Relaxed structures from a DFT study of interstitial As at the Σ5 (001) twist grain boundary in diamond-cubic Si

They can include metastable forms and reference structures, such as a clean host or a free molecule. Learned potentials proposed many of the starting structures, and made any amorphous part.

A periodic cell (AsSi252, net moment 1 μB), relaxed in r2SCAN:
253
Lattice="8.6081 8.6081 0 -8.6081 8.6081 0 1.5371 -4.3035 33.903" pbc="T T T"
Si 1.141 3.543 0.202
Si 1.143 12.153 0.204
Si -6.319 10.189 0.444
Si 2.29 10.19 0.445
Si -2.648 10.74 0.713
Si 5.959 10.741 0.715
Si -1.781 5.986 0.935
Si -1.78 14.595 0.936
Si -3.616 7.418 1.33
Si 4.992 7.418 1.327
Si -7.917 8.719 1.33
Si 0.689 8.723 1.33
Si -5.447 5.981 1.725
Si 3.161 5.98 1.72
Si -4.581 10.733 1.944
Si 4.027 10.733 1.948
Si -0.91 1.577 2.211
Si -0.911 10.192 2.213
Si 0.244 3.535 2.45
Si 0.244 12.15 2.452
Si 1.666 7.31 2.943
Si -6.94 7.312 2.95
Si 3.61 4.089 3.078
Si -1.319 5.201 3.064
Si 3.608 12.696 3.083
Si -1.315 13.82 3.069
Si -3.726 8.931 3.162
Si 4.884 8.927 3.161
Si 1.781 3.265 4.271
Si -1.872 9.762 4.302
Si 6.739 9.759 4.302
Si 1.777 11.876 4.274
Si -3.231 4.733 4.383
Si 5.378 4.734 4.379
Si 0.058 6.461 4.394
Si 0.059 15.081 4.408
Si -5.376 8.13 4.485
Si 3.229 8.126 4.478
Si -2.538 2.951 5.708
Si -4.278 6.43 5.711
Si 4.334 6.43 5.703
Si -0.865 8.173 5.686
Si 7.75 8.189 5.708
Si -6.125 10.005 5.662
Si 2.48 10.002 5.652
Si -2.545 11.563 5.711
Si 0.898 4.785 5.793
Si 0.891 13.395 5.799
Si -4.331 10.77 7.042
Si 4.278 10.765 7.029
Si 0.836 0.496 7.084
Si -0.839 3.844 7.085
Si -5.968 5.586 7.113
Si 2.651 5.58 7.106
Si -2.586 7.336 7.059
Si 6.016 7.34 7.059
Si 0.829 9.077 7.052
Si -0.851 12.456 7.09
Si -1.72 5.599 8.39
Si 6.866 5.604 8.401
Si -6.847 7.349 8.408
Si 1.778 7.345 8.389
Si -3.463 9.043 8.42
Si 5.147 9.05 8.421
Si 3.453 12.461 8.44
Si -0.01 2.165 8.508
Si 3.452 3.859 8.46
Si -0.032 10.731 8.466
Si 0.043 6.457 9.707
Si 0.011 15.069 9.722
Si -1.756 1.277 9.826
Si 1.739 3.023 9.843
Si -3.433 4.751 9.758
Si 5.158 4.763 9.789
Si -5.146 8.179 9.819
Si 3.463 8.179 9.819
Si -1.763 9.878 9.827
Si 1.726 11.566 9.766
Si 0.801 13.288 11.042
Si -2.63 3.041 11.123
Si -0.8 8.123 11.121
Si -2.655 11.639 11.131
Si 2.586 1.28 11.182
Si 0.856 4.785 11.151
Si -4.266 6.44 11.169
Si 4.333 6.463 11.207
Si 7.787 8.142 11.155
Si 2.589 9.89 11.175
Si -0.886 3.848 12.445
Si -6.088 5.499 12.362
Si -0.91 12.45 12.44
Si 4.256 2.207 12.543
Si 2.54 5.69 12.547
Si -2.44 7.222 12.527
Si 0.851 9.069 12.541
Si 4.293 10.789 12.524
Si 0.878 0.424 12.552
Si 6.134 7.248 12.571
Si -6.756 7.233 13.735
Si -3.178 9.107 13.685
Si 5.404 9.118 13.766
Si 3.244 12.476 13.85
Si -0.016 2.198 13.861
Si 3.235 3.919 13.891
Si 1.881 7.515 13.947
Si -0.081 10.785 13.855
Si -1.765 5.38 13.966
Si 6.86 5.407 13.96
Si -4.764 7.891 14.705
Si 3.733 8.362 15.094
Si -3.589 4.529 15.159
Si 5.013 4.618 15.164
Si 1.309 12.072 15.171
Si -1.638 1.345 15.297
Si 1.337 3.469 15.255
Si -1.709 9.945 15.31
As 2.353 0.808 15.564
Si -0.24 5.165 15.813
Si -0.193 13.808 15.778
Si 1 -1.394 16.001
Si 0.905 7.13 16.041
Si -3.988 6.462 16.334
Si 4.574 6.564 16.332
Si -3.126 2.673 16.529
Si 5.484 2.755 16.532
Si -0.676 -0.031 16.944
Si -0.692 8.591 16.941
Si 3.62 9.896 16.92
Si 3.617 1.59 17.339
Si 1.784 11.335 17.316
Si 1.737 2.961 17.531
Si -5.938 6.573 17.528
Si 2.638 6.636 17.562
Si -2.285 7.122 17.826
Si 6.311 7.138 17.828
Si 7.506 5.202 18.044
Si -1.134 5.168 18.077
Si 0.294 1.411 18.568
Si 0.285 10.013 18.552
Si -2.693 3.482 18.667
Si 5.934 3.543 18.668
Si 2.234 13.225 18.68
Si 2.174 4.799 18.843
Si -5.115 8.356 18.806
Si 3.511 8.421 18.77
Si -3.248 7.538 19.924
Si 5.346 7.55 19.921
Si 0.406 14.044 19.884
Si -1.326 2.225 20.022
Si -4.615 3.953 19.986
Si 3.988 3.988 19.992
Si 0.313 5.525 19.969
Si -1.328 10.854 20.007
Si 1.837 0.563 20.111
Si 1.847 9.196 20.095
Si 1.09 -1.314 21.277
Si -2.257 0.518 21.321
Si 2.946 2.272 21.322
Si -3.929 5.729 21.32
Si 4.683 5.747 21.338
Si 1.073 7.357 21.312
Si -2.256 9.14 21.309
Si 2.944 10.879 21.338
Si -0.498 3.906 21.429
Si -0.48 12.521 21.411
Si -5.722 6.524 22.647
Si -0.562 -0.406 22.679
Si 4.63 1.365 22.687
Si 1.258 3.102 22.741
Si -2.246 4.824 22.708
Si 6.38 4.837 22.702
Si 2.875 6.532 22.652
Si -0.575 8.245 22.704
Si 4.629 9.963 22.697
Si 1.257 11.717 22.749
Si 3.75 -0.365 24.026
Si 0.354 1.332 24.021
Si 5.493 3.098 24.041
Si 3.744 8.241 24.038
Si 0.347 9.965 24.046
Si -3.123 3.089 24.051
Si -6.523 4.831 24.087
Si 2.08 4.827 24.082
Si -1.4 6.53 24.074
Si 7.214 6.527 24.084
Si 2.05 0.493 25.419
Si -1.378 2.211 25.382
Si -4.819 3.939 25.448
Si 3.793 3.942 25.439
Si 0.333 5.669 25.408
Si 8.948 5.671 25.417
Si -3.14 7.377 25.396
Si 5.468 7.375 25.399
Si 2.045 9.104 25.427
Si -1.385 10.834 25.396
Si -2.265 0.489 26.74
Si -2.267 9.099 26.74
Si 1.195 -1.236 26.771
Si 2.908 2.217 26.794
Si -0.521 3.936 26.755
Si 8.087 3.944 26.767
Si -3.945 5.664 26.787
Si 4.663 5.663 26.787
Si 1.19 7.368 26.768
Si 2.905 10.824 26.804
Si -0.554 -0.398 28.096
Si 4.643 1.336 28.138
Si -2.219 4.796 28.146
Si -5.684 6.512 28.11
Si 2.921 6.511 28.107
Si -0.556 8.209 28.096
Si 4.645 9.943 28.139
Si 1.177 3.097 28.152
Si 6.386 4.801 28.153
Si 1.174 11.705 28.159
Si 0.273 1.328 29.429
Si 0.271 9.933 29.432
Si 3.765 -0.402 29.485
Si -3.105 3.072 29.485
Si 5.503 3.072 29.485
Si -6.521 4.83 29.508
Si 2.086 4.829 29.506
Si -1.352 6.508 29.529
Si 7.255 6.513 29.533
Si 3.765 8.205 29.483
Si 2.011 0.52 30.763
Si -1.415 2.162 30.84
Si 7.192 2.161 30.841
Si 2.012 9.127 30.763
Si 0.433 -2.877 30.914
Si -4.826 3.904 30.864
Si 3.781 3.905 30.864
Si 0.433 5.73 30.913
Si -3.147 7.29 30.853
Si 5.459 7.293 30.855
Si -0.316 3.848 32.079
Si 8.292 3.849 32.08
Si -2.454 0.461 32.177
Si 2.857 2.19 32.162
Si -2.452 9.066 32.176
Si 2.858 10.797 32.161
Si 1.14 -1.011 32.288
Si -3.813 5.479 32.256
Si 4.793 5.48 32.257
Si 1.141 7.596 32.288
Si -1.968 4.635 33.403
Si 6.639 4.636 33.403
Si -0.695 -0.204 33.481
Si 4.234 0.915 33.487
Si -0.693 8.404 33.482
Si 4.235 9.526 33.49
Si 1.245 3.021 33.614
Si 1.245 11.628 33.613

A periodic cell (AsSi252, net moment 1 μB), relaxed in r2SCAN:
253
Lattice="8.6081 8.6081 0 -8.6081 8.6081 0 1.5371 -4.3035 33.903" pbc="T T T"
Si 1.142 3.516 0.176
Si 1.142 12.124 0.176
Si -6.317 10.162 0.414
Si 2.291 10.163 0.415
Si -2.647 10.711 0.681
Si 5.962 10.712 0.681
Si -1.781 5.96 0.905
Si -1.781 14.565 0.907
Si -3.613 7.396 1.304
Si 4.997 7.396 1.305
Si -7.92 8.699 1.297
Si 0.687 8.701 1.297
Si -5.447 5.963 1.691
Si 3.162 5.963 1.692
Si -4.579 10.716 1.913
Si 4.029 10.716 1.914
Si -0.908 1.564 2.182
Si -0.909 10.173 2.183
Si 0.244 3.524 2.424
Si 0.244 12.132 2.425
Si -6.938 7.301 2.916
Si 1.671 7.302 2.914
Si 3.614 4.075 3.049
Si -1.313 5.2 3.039
Si 3.613 12.684 3.048
Si -1.314 13.806 3.042
Si -3.722 8.918 3.132
Si 4.887 8.917 3.133
Si 1.781 3.269 4.245
Si 1.78 11.877 4.245
Si -3.232 4.738 4.349
Si -1.873 9.764 4.275
Si 6.738 9.762 4.273
Si 5.376 4.736 4.353
Si 0.058 6.475 4.369
Si -5.381 8.132 4.45
Si 0.059 15.08 4.372
Si 3.228 8.131 4.451
Si -6.121 10.014 5.627
Si 2.485 10.013 5.626
Si -2.536 2.963 5.676
Si -4.276 6.441 5.675
Si 4.335 6.44 5.678
Si -0.855 8.196 5.67
Si 7.756 8.195 5.671
Si -2.539 11.571 5.684
Si 0.9 4.801 5.762
Si 0.898 13.404 5.768
Si 0.837 0.513 7.046
Si -2.59 7.36 7.024
Si 6.023 7.356 7.026
Si 0.835 9.12 7.046
Si -4.332 10.789 7.009
Si 4.28 10.788 6.999
Si -0.843 3.875 7.05
Si -5.964 5.607 7.082
Si 2.644 5.606 7.082
Si -0.844 12.474 7.062
Si 3.455 3.885 8.424
Si -1.734 5.629 8.361
Si 6.88 5.627 8.37
Si -6.838 7.377 8.372
Si 1.77 7.375 8.369
Si -3.459 9.07 8.387
Si 5.153 9.074 8.378
Si 3.459 12.49 8.414
Si -0.005 2.196 8.459
Si -0.012 10.788 8.472
Si -3.448 4.798 9.742
Si 5.164 4.794 9.747
Si 0.017 6.496 9.681
Si 0.023 15.108 9.691
Si -1.755 1.328 9.771
Si 1.737 3.055 9.799
Si -5.146 8.217 9.789
Si 3.469 8.216 9.777
Si -1.761 9.911 9.795
Si 1.745 11.654 9.789
Si 2.598 1.328 11.147
Si -2.635 3.079 11.082
Si 0.845 4.817 11.098
Si -0.825 8.161 11.111
Si 7.796 8.203 11.085
Si 2.599 9.926 11.137
Si -2.636 11.679 11.09
Si 0.862 13.412 11.092
Si -4.275 6.494 11.162
Si 4.345 6.501 11.157
Si -0.893 3.885 12.403
Si -0.876 12.486 12.385
Si 0.864 0.491 12.5
Si 4.28 2.242 12.505
Si -6.065 5.697 12.49
Si 2.539 5.716 12.472
Si -2.472 7.261 12.527
Si 6.153 7.325 12.492
Si 0.864 9.085 12.489
Si 4.283 10.849 12.488
Si -3.213 9.138 13.703
Si 5.385 9.163 13.719
Si -0.051 2.212 13.803
Si 3.233 3.959 13.824
Si 6.91 5.495 13.841
Si -0.053 10.8 13.788
Si 3.228 12.532 13.831
Si -1.79 5.405 13.927
Si -6.746 7.504 13.889
Si 1.877 7.516 13.891
Si 5.05 4.771 14.969
Si -4.874 8.323 15.002
Si 3.715 8.388 15.038
Si 1.29 3.509 15.146
Si -3.617 4.587 15.132
Si 1.309 12.057 15.148
Si -1.674 9.99 15.246
Si -1.664 1.375 15.262
Si -0.253 13.742 15.736
Si -0.284 5.167 15.768
Si 0.904 -1.523 15.987
Si 0.916 7.101 15.985
Si 5.489 2.932 16.281
Si -4.051 6.543 16.285
Si 4.588 6.607 16.251
Si 3.611 1.558 16.469
Si -3.165 2.696 16.497
Si -0.686 -0.049 16.872
Si -0.702 8.545 16.868
Si 3.606 9.865 16.888
Si 1.744 2.721 17.28
Si 1.744 11.248 17.284
Si -6.001 6.428 17.479
Si 2.653 6.53 17.48
Si 6.322 7.102 17.772
Si -2.381 7.186 17.812
Si 7.461 5.134 18
Si -1.193 5.169 18.035
As -3.731 9.386 18.243
Si 0.33 1.303 18.504
Si 0.258 9.918 18.517
Si -2.694 3.434 18.644
Si 5.886 3.438 18.559
Si 2.213 4.584 18.648
Si 3.493 8.331 18.714
Si 2.205 13.103 18.654
Si -5.224 7.863 19.103
Si 0.365 5.374 19.849
Si 0.381 13.955 19.844
Si 3.986 3.884 19.925
Si 5.341 7.486 19.866
Si -1.298 2.147 19.955
Si -4.631 3.832 19.966
Si 1.829 9.088 20.048
Si -1.364 10.775 19.95
Si 1.803 0.47 20.128
Si -3.236 7.204 20.078
Si 1.092 7.217 21.232
Si 1.057 -1.417 21.277
Si 2.97 2.173 21.285
Si 4.682 5.657 21.263
Si -2.271 9.009 21.257
Si 6.365 9.047 21.268
Si 2.934 10.755 21.302
Si -0.463 3.806 21.374
Si -3.906 5.466 21.448
Si -0.488 12.419 21.369
Si 6.369 4.741 22.649
Si -5.731 6.406 22.64
Si 2.886 6.43 22.602
Si -0.565 8.12 22.635
Si -0.587 -0.507 22.669
Si 4.642 1.253 22.652
Si 1.277 2.999 22.701
Si 4.639 9.864 22.66
Si 1.252 11.616 22.709
Si -2.185 4.637 22.757
Si 0.355 1.236 23.99
Si 5.491 3.002 23.997
Si 2.087 4.733 24.041
Si -1.389 6.428 24.042
Si -4.858 8.141 23.995
Si 3.748 8.141 23.995
Si 0.348 9.85 23.991
Si -3.103 2.939 24.073
Si -6.539 4.721 24.071
Si 7.188 6.423 24.059
Si -1.379 10.74 25.346
Si 2.053 0.402 25.386
Si -1.358 2.091 25.39
Si -4.813 3.846 25.423
Si 3.796 3.852 25.403
Si 0.347 5.583 25.378
Si 8.934 5.577 25.389
Si -3.131 7.285 25.359
Si 5.459 7.282 25.378
Si 2.051 9.017 25.384
Si 1.191 -1.323 26.737
Si -2.259 0.383 26.733
Si -0.515 3.854 26.729
Si 8.081 3.851 26.733
Si 1.197 7.289 26.736
Si -2.266 9.017 26.701
Si 2.906 2.133 26.76
Si -3.941 5.581 26.755
Si 4.656 5.574 26.762
Si 2.905 10.737 26.773
Si -0.545 -0.485 28.081
Si 4.647 1.263 28.102
Si 1.183 3.024 28.125
Si -2.213 4.726 28.116
Si 6.388 4.723 28.122
Si -5.681 6.439 28.074
Si 2.923 6.439 28.081
Si -0.551 8.14 28.059
Si 4.648 9.868 28.112
Si 1.177 11.63 28.127
Si 3.765 -0.468 29.45
Si 0.274 1.259 29.401
Si 0.271 9.865 29.402
Si -3.104 3.006 29.453
Si 5.499 3.002 29.455
Si -6.521 4.763 29.476
Si 2.085 4.763 29.48
Si -1.351 6.446 29.497
Si 7.258 6.434 29.511
Si 3.766 8.137 29.457
Si 2.018 0.464 30.733
Si 2.016 9.071 30.733
Si -1.412 2.106 30.809
Si 7.194 2.104 30.81
Si -4.822 3.851 30.832
Si 3.785 3.85 30.835
Si -3.145 7.237 30.821
Si 5.465 7.235 30.827
Si 0.44 -2.937 30.889
Si 0.434 5.678 30.884
Si -0.32 3.801 32.049
Si -2.453 0.411 32.146
Si 2.855 2.143 32.131
Si 8.29 3.795 32.052
Si -2.455 9.017 32.146
Si 2.856 10.751 32.129
Si -3.816 5.433 32.226
Si 4.792 5.431 32.23
Si 1.143 -1.059 32.261
Si 1.141 7.55 32.262
Si -0.689 -0.235 33.45
Si -1.966 4.602 33.373
Si 6.644 4.601 33.374
Si 4.238 0.882 33.461
Si -0.691 8.372 33.451
Si 4.238 9.491 33.46
Si 1.247 2.988 33.583
Si 1.249 11.591 33.585

A periodic cell (AsSi252, net moment 1 μB), relaxed in r2SCAN:
253
Lattice="8.6081 8.6081 0 -8.6081 8.6081 0 1.5371 -4.3035 33.903" pbc="T T T"
Si 1.145 3.644 0.16
Si 1.147 12.254 0.166
Si -6.315 10.292 0.406
Si 2.294 10.292 0.403
Si -2.643 10.84 0.665
Si 5.965 10.841 0.674
Si -1.776 6.087 0.89
Si -1.777 14.697 0.898
Si -3.609 7.519 1.283
Si 4.999 7.521 1.288
Si -7.913 8.824 1.288
Si 0.694 8.827 1.284
Si -5.438 6.083 1.678
Si 3.167 6.088 1.677
Si -4.573 10.839 1.897
Si 4.032 10.831 1.904
Si -0.902 1.685 2.167
Si -0.904 10.297 2.16
Si 0.251 3.644 2.402
Si 0.249 12.254 2.408
Si -6.932 7.413 2.898
Si 1.678 7.422 2.897
Si 3.624 4.197 3.027
Si -1.306 5.315 3.016
Si 3.618 12.798 3.03
Si -1.307 13.926 3.026
Si -3.716 9.036 3.107
Si 4.894 9.031 3.12
Si 1.794 3.375 4.21
Si -1.868 9.877 4.244
Si 1.788 11.985 4.222
Si -3.218 4.835 4.322
Si 5.385 4.848 4.333
Si 0.068 6.585 4.343
Si 6.75 9.866 4.255
Si -5.365 8.232 4.423
Si 3.238 8.236 4.437
Si 0.072 15.186 4.358
Si -4.263 6.531 5.639
Si -0.852 8.306 5.63
Si -6.107 10.113 5.586
Si 2.497 10.121 5.6
Si -2.519 3.065 5.652
Si 0.914 4.902 5.723
Si 4.34 6.54 5.664
Si 7.767 8.297 5.653
Si -2.529 11.678 5.654
Si 0.908 13.504 5.748
Si 0.868 0.602 7.01
Si -0.811 3.964 7.013
Si -2.574 7.442 6.977
Si 6.034 7.45 7.006
Si 0.834 9.226 7
Si -4.322 10.883 6.965
Si 4.298 10.886 6.972
Si -0.835 12.57 7.036
Si -5.944 5.694 7.052
Si 2.643 5.696 7.059
Si -1.693 5.72 8.313
Si 6.885 5.714 8.345
Si -6.816 7.459 8.339
Si 1.749 7.478 8.316
Si -3.453 9.148 8.319
Si 0.033 2.28 8.414
Si 3.451 3.959 8.389
Si 5.162 9.168 8.351
Si 0.003 10.883 8.44
Si 3.488 12.585 8.389
Si -1.707 1.401 9.711
Si -3.386 4.88 9.688
Si 5.154 4.872 9.701
Si 0.031 6.59 9.667
Si -5.113 8.294 9.743
Si 3.434 8.321 9.709
Si -1.756 9.966 9.719
Si 0.044 15.184 9.654
Si 1.755 3.114 9.793
Si 1.77 11.745 9.755
Si -2.547 3.157 11.006
Si 7.802 8.267 11.04
Si -2.671 11.702 10.99
Si 2.596 1.354 11.138
Si 0.88 4.904 11.073
Si -4.169 6.595 11.092
Si 4.277 6.595 11.059
Si -0.817 8.264 11.095
Si 2.612 10.02 11.109
Si 0.895 13.502 11.06
Si -0.91 12.511 12.241
Si 6.069 7.399 12.341
Si -0.844 3.976 12.37
Si -5.939 5.778 12.386
Si 4.396 10.888 12.373
Si 0.862 0.492 12.505
Si 4.282 2.289 12.462
Si 2.553 5.806 12.47
Si 0.861 9.197 12.471
Si -2.442 7.386 12.553
Si 6.759 5.537 13.579
Si 5.424 9.217 13.665
Si 3.422 12.584 13.664
Si 0.012 2.3 13.758
Si 3.273 4.01 13.778
Si -3.255 9.24 13.763
Si -0.073 10.925 13.759
Si -1.71 5.507 13.914
Si -6.76 7.445 13.889
Si 1.862 7.62 13.875
Si 0.33 14.218 14.427
Si 1.499 12.192 14.901
Si 5.077 4.701 15.013
Si 3.709 8.517 14.973
Si 1.364 3.561 15.141
Si -3.554 4.703 15.096
Si -4.932 8.461 15.12
Si -1.629 1.505 15.181
Si -1.668 10.13 15.292
Si -0.199 5.245 15.758
Si 0.945 7.215 16.004
Si 4.519 6.641 16.09
Si 0.982 -1.444 16.281
Si -3.986 6.66 16.273
Si -3.134 2.808 16.458
Si 5.524 2.958 16.563
As 8.131 5.271 16.629
Si -0.615 0.166 16.814
Si 3.621 10.008 16.844
Si 3.687 1.438 16.941
Si -0.654 8.704 16.884
Si 6.576 6.982 17.082
Si 1.77 11.531 17.181
Si 1.8 2.814 17.305
Si 2.705 6.645 17.493
Si -5.822 6.669 17.636
Si -2.253 7.23 17.778
Si -1.145 5.24 18.013
Si 0.282 1.489 18.548
Si 0.347 10.133 18.478
Si -2.742 3.58 18.624
Si 2.227 4.707 18.67
Si 3.657 8.417 18.673
Si 2.091 13.357 18.682
Si 5.859 3.775 18.79
Si -5.046 8.542 18.785
Si 6.786 5.986 19.118
Si 0.375 5.508 19.847
Si -4.695 4.063 19.949
Si -3.208 7.653 19.889
Si -1.379 2.292 19.981
Si 8.936 5.639 20.035
Si 1.951 9.234 19.988
Si -1.279 11.001 19.954
Si 1.845 0.64 20.088
Si 3.899 4.019 20.075
Si 5.315 7.478 20.138
Si 1.086 7.402 21.206
Si -2.254 0.574 21.343
Si -3.929 5.831 21.275
Si -2.23 9.273 21.26
Si 2.952 10.937 21.298
Si 1.142 -1.188 21.357
Si 2.887 2.321 21.367
Si -0.506 3.969 21.375
Si 4.509 5.768 21.498
Si -0.475 12.602 21.463
Si -0.557 8.319 22.622
Si -0.554 -0.305 22.712
Si 4.637 1.441 22.668
Si -2.247 4.909 22.657
Si 6.336 4.892 22.726
Si -5.675 6.616 22.668
Si 2.746 6.604 22.735
Si 4.625 10.046 22.686
Si 1.276 11.767 22.743
Si 1.204 3.174 22.756
Si 3.776 -0.274 24.034
Si -3.125 3.181 24.025
Si -1.401 6.62 24.022
Si 3.721 8.326 24.032
Si 0.354 10.016 24.017
Si 0.331 1.424 24.055
Si 5.473 3.157 24.055
Si -6.51 4.902 24.066
Si 2.001 4.886 24.128
Si 7.201 6.6 24.071
Si 2.055 0.58 25.41
Si -1.404 2.304 25.388
Si -4.812 4.026 25.434
Si 3.767 4.019 25.434
Si 8.949 5.745 25.387
Si 0.277 5.751 25.425
Si -3.118 7.463 25.381
Si 5.454 7.456 25.38
Si 2.039 9.188 25.427
Si -1.38 10.896 25.373
Si 1.192 -1.156 26.742
Si -2.284 0.571 26.724
Si 8.088 4.019 26.734
Si -2.257 9.179 26.731
Si 2.898 2.299 26.793
Si -0.557 4.022 26.768
Si 4.652 5.743 26.765
Si -3.94 5.753 26.767
Si 1.179 7.45 26.757
Si 2.902 10.915 26.789
Si -0.559 -0.312 28.063
Si 4.645 1.422 28.118
Si 1.164 3.186 28.137
Si 6.386 4.884 28.117
Si -5.684 6.603 28.081
Si 2.915 6.594 28.086
Si -0.554 8.298 28.089
Si 4.635 10.029 28.124
Si 1.173 11.797 28.138
Si -2.24 4.886 28.152
Si 0.264 1.412 29.401
Si 0.273 10.027 29.412
Si 3.763 -0.312 29.459
Si -3.119 3.157 29.472
Si 5.504 3.162 29.456
Si -6.522 4.924 29.479
Si 2.082 4.917 29.484
Si -1.356 6.6 29.517
Si 7.253 6.598 29.497
Si 3.757 8.29 29.459
Si 2.009 0.613 30.729
Si 2.012 9.22 30.737
Si -1.418 2.251 30.811
Si 7.193 2.258 30.812
Si -4.835 3.999 30.841
Si 3.783 3.997 30.831
Si -3.151 7.388 30.829
Si 5.46 7.382 30.819
Si 0.432 -2.78 30.879
Si 0.434 5.824 30.889
Si -0.314 3.939 32.043
Si 8.295 3.946 32.044
Si -2.453 0.549 32.141
Si 2.858 2.284 32.123
Si -2.452 9.166 32.144
Si 2.856 10.892 32.132
Si -3.815 5.574 32.223
Si 4.797 5.573 32.22
Si 1.14 -0.916 32.252
Si 1.141 7.691 32.259
Si -0.692 -0.105 33.443
Si 4.236 1.016 33.45
Si -1.966 4.733 33.36
Si 6.644 4.736 33.365
Si -0.691 8.508 33.445
Si 4.239 9.622 33.451
Si 1.25 3.12 33.574
Si 1.247 11.729 33.578
